Relaxed structures: P63/mmc MoS2(0001) on P63mc CdSe(10-10)

7 cells of MoS2(0001) on 2 of CdSe(10-10), with [1-540] along [1-21-3]; the film is strained by +3.1% and −3.1% in the plane and +0.5% along its normal. The learned potential PET-MAD placed the film on the substrate, for up to three pairs of terminations. DFT then relaxed up to 6 Å on each side of the interface, with the rest of the substrate held and the rest of the film rigid, and the same atoms of each slab alone.

The interface (24 Cd, 28 Mo, 56 S and 24 Se atoms), relaxed in r2SCAN+rVV10:
132
Lattice="4.3285 7.0487 0 -4.3285 7.0487 0 0 0 60.48" pbc="T T F"
Se -2.165 4.154 7.817
Se 2.163 4.154 7.817
Cd -2.161 6.536 8.654
Cd 2.167 6.535 8.654
Cd 0 3.524 9.165
Cd 0 10.572 9.165
Se 0.001 0.805 9.285
Se 0.001 7.853 9.285
Se -0.001 4.354 11.719
Se -0.001 11.402 11.719
Cd 0.001 7.003 11.805
Cd 0.001 14.052 11.805
Se -2.164 7.919 12.997
Se 2.164 7.919 12.997
Cd -2.164 10.571 12.997
Cd 2.164 10.571 12.997
Se -2.164 4.394 15.496
Se 2.164 4.394 15.496
Cd -2.164 7.047 15.496
Cd 2.164 7.047 15.496
Se 0 0.87 16.746
Cd 0 3.523 16.746
Se 0 7.919 16.746
Cd 0 10.571 16.746
Se 0 4.394 19.245
Cd 0 7.047 19.245
Se 0 11.443 19.245
Cd 0 14.096 19.245
Se -2.164 7.919 20.494
Se 2.164 7.919 20.494
Cd -2.164 10.571 20.494
Cd 2.164 10.571 20.494
Se -2.164 4.394 22.993
Se 2.164 4.394 22.993
Cd -2.164 7.047 22.993
Cd 2.164 7.047 22.993
Se 0.001 0.87 24.21
Cd 0.004 3.521 24.235
Se 0 7.928 24.199
Cd -0.004 10.579 24.239
Cd 0.001 0.023 26.722
Cd 0.016 7.066 26.699
Se 0.021 4.36 26.77
Se -0.047 11.413 26.775
Cd 2.15 10.188 27.435
Cd -2.181 10.109 27.557
Se -2.147 7.627 28.044
Se 2.161 7.728 28.013
S 1.341 3.311 30.988
S -1.138 5.323 30.991
S 1.955 6.318 31.013
S -3.634 7.337 31.004
S -0.508 8.349 30.999
S 2.575 9.363 31.011
S 0.1 11.362 30.994
Mo -2.982 5.651 32.548
Mo -2.362 8.665 32.543
Mo -0.502 3.638 32.558
Mo 2.59 4.638 32.561
Mo 0.113 6.656 32.551
Mo 3.197 7.663 32.561
Mo 0.734 9.678 32.561
S 1.339 3.301 34.105
S -1.14 5.327 34.106
S 1.949 6.327 34.115
S -3.612 7.338 34.107
S -0.523 8.343 34.106
S 2.575 9.355 34.116
S 0.103 11.368 34.111
S -0.463 3.621 37.227
S 2.629 4.628 37.227
S -2.936 5.635 37.227
S 0.156 6.642 37.227
S 3.248 7.649 37.227
S -2.318 8.656 37.227
S 0.774 9.663 37.227
Mo 1.38 3.295 38.783
Mo -1.094 5.308 38.783
Mo 1.998 6.315 38.783
Mo -3.567 7.322 38.783
Mo -0.475 8.329 38.783
Mo 2.616 9.336 38.783
Mo 0.143 11.35 38.783
S -0.464 3.62 40.34
S 2.628 4.627 40.34
S -2.937 5.634 40.34
S 0.154 6.641 40.34
S 3.246 7.647 40.34
S -2.319 8.655 40.34
S 0.773 9.661 40.34
S 1.379 3.288 43.462
S -1.094 5.302 43.462
S 1.997 6.309 43.462
S -3.568 7.316 43.462
S -0.476 8.323 43.462
S 2.616 9.33 43.462
S 0.142 11.344 43.462
Mo -0.463 3.614 45.019
Mo 2.629 4.621 45.019
Mo -2.937 5.628 45.019
Mo 0.155 6.635 45.019
Mo 3.247 7.642 45.019
Mo -2.318 8.649 45.019
Mo 0.774 9.656 45.019
S 1.38 3.288 46.575
S -1.093 5.302 46.575
S 1.998 6.309 46.575
S -3.567 7.316 46.575
S -0.475 8.323 46.575
S 2.617 9.33 46.575
S 0.143 11.344 46.575
S -0.469 3.61 49.629
S 2.623 4.617 49.629
S -2.943 5.624 49.629
S 0.149 6.631 49.629
S 3.241 7.638 49.629
S -2.324 8.645 49.629
S 0.767 9.652 49.629
Mo 1.372 3.283 51.185
Mo -1.101 5.297 51.185
Mo 1.99 6.304 51.185
Mo -3.575 7.311 51.185
Mo -0.483 8.318 51.185
Mo 2.609 9.325 51.185
Mo 0.135 11.339 51.185
S -0.47 3.609 52.742
S 2.622 4.616 52.742
S -2.944 5.623 52.742
S 0.148 6.63 52.742
S 3.24 7.637 52.742
S -2.325 8.644 52.742
S 0.766 9.651 52.742

The strained slab of P63/mmc MoS2(0001) alone (28 Mo and 56 S atoms), relaxed in r2SCAN+rVV10:
84
Lattice="4.3285 7.0487 0 -4.3285 7.0487 0 0 0 35.84" pbc="T T F"
S 1.336 3.306 7.08
S -1.138 5.321 7.08
S 1.953 6.327 7.079
S -3.611 7.335 7.08
S -0.52 8.341 7.08
S 2.571 9.348 7.079
S 0.098 11.362 7.08
Mo -0.509 3.632 8.635
Mo 2.583 4.639 8.636
Mo -2.982 5.645 8.636
Mo 0.109 6.652 8.635
Mo 3.201 7.659 8.635
Mo -2.364 8.666 8.636
Mo 0.728 9.673 8.636
S 1.332 3.308 10.191
S -1.141 5.323 10.192
S 1.951 6.329 10.192
S -3.614 7.335 10.191
S -0.522 8.341 10.192
S 2.569 9.349 10.191
S 0.096 11.362 10.191
S -0.508 3.62 13.246
S 2.583 4.627 13.246
S -2.982 5.634 13.246
S 0.11 6.641 13.246
S 3.202 7.648 13.246
S -2.363 8.655 13.246
S 0.728 9.662 13.246
Mo 1.334 3.293 14.802
Mo -1.14 5.307 14.802
Mo 1.952 6.314 14.802
Mo -3.613 7.321 14.802
Mo -0.521 8.328 14.802
Mo 2.571 9.335 14.802
Mo 0.097 11.349 14.802
S -0.51 3.619 16.36
S 2.582 4.625 16.36
S -2.983 5.632 16.36
S 0.109 6.639 16.36
S 3.2 7.646 16.36
S -2.365 8.653 16.36
S 0.727 9.66 16.36
S 1.333 3.287 19.482
S -1.14 5.301 19.482
S 1.951 6.308 19.482
S -3.614 7.315 19.482
S -0.522 8.322 19.482
S 2.57 9.329 19.482
S 0.096 11.342 19.482
Mo -0.509 3.613 21.038
Mo 2.583 4.62 21.038
Mo -2.982 5.627 21.038
Mo 0.109 6.634 21.038
Mo 3.201 7.641 21.038
Mo -2.364 8.648 21.038
Mo 0.728 9.655 21.038
S 1.334 3.287 22.594
S -1.139 5.301 22.594
S 1.952 6.308 22.594
S -3.613 7.315 22.594
S -0.521 8.322 22.594
S 2.571 9.329 22.594
S 0.098 11.342 22.594
S -0.515 3.609 25.648
S 2.577 4.616 25.648
S -2.988 5.623 25.648
S 0.103 6.63 25.648
S 3.195 7.637 25.648
S -2.37 8.644 25.648
S 0.722 9.651 25.648
Mo 1.326 3.282 27.204
Mo -1.147 5.296 27.204
Mo 1.945 6.303 27.204
Mo -3.62 7.31 27.204
Mo -0.529 8.317 27.204
Mo 2.563 9.324 27.204
Mo 0.09 11.338 27.204
S -0.516 3.608 28.761
S 2.576 4.615 28.761
S -2.99 5.622 28.761
S 0.102 6.629 28.761
S 3.194 7.636 28.761
S -2.371 8.643 28.761
S 0.721 9.65 28.761
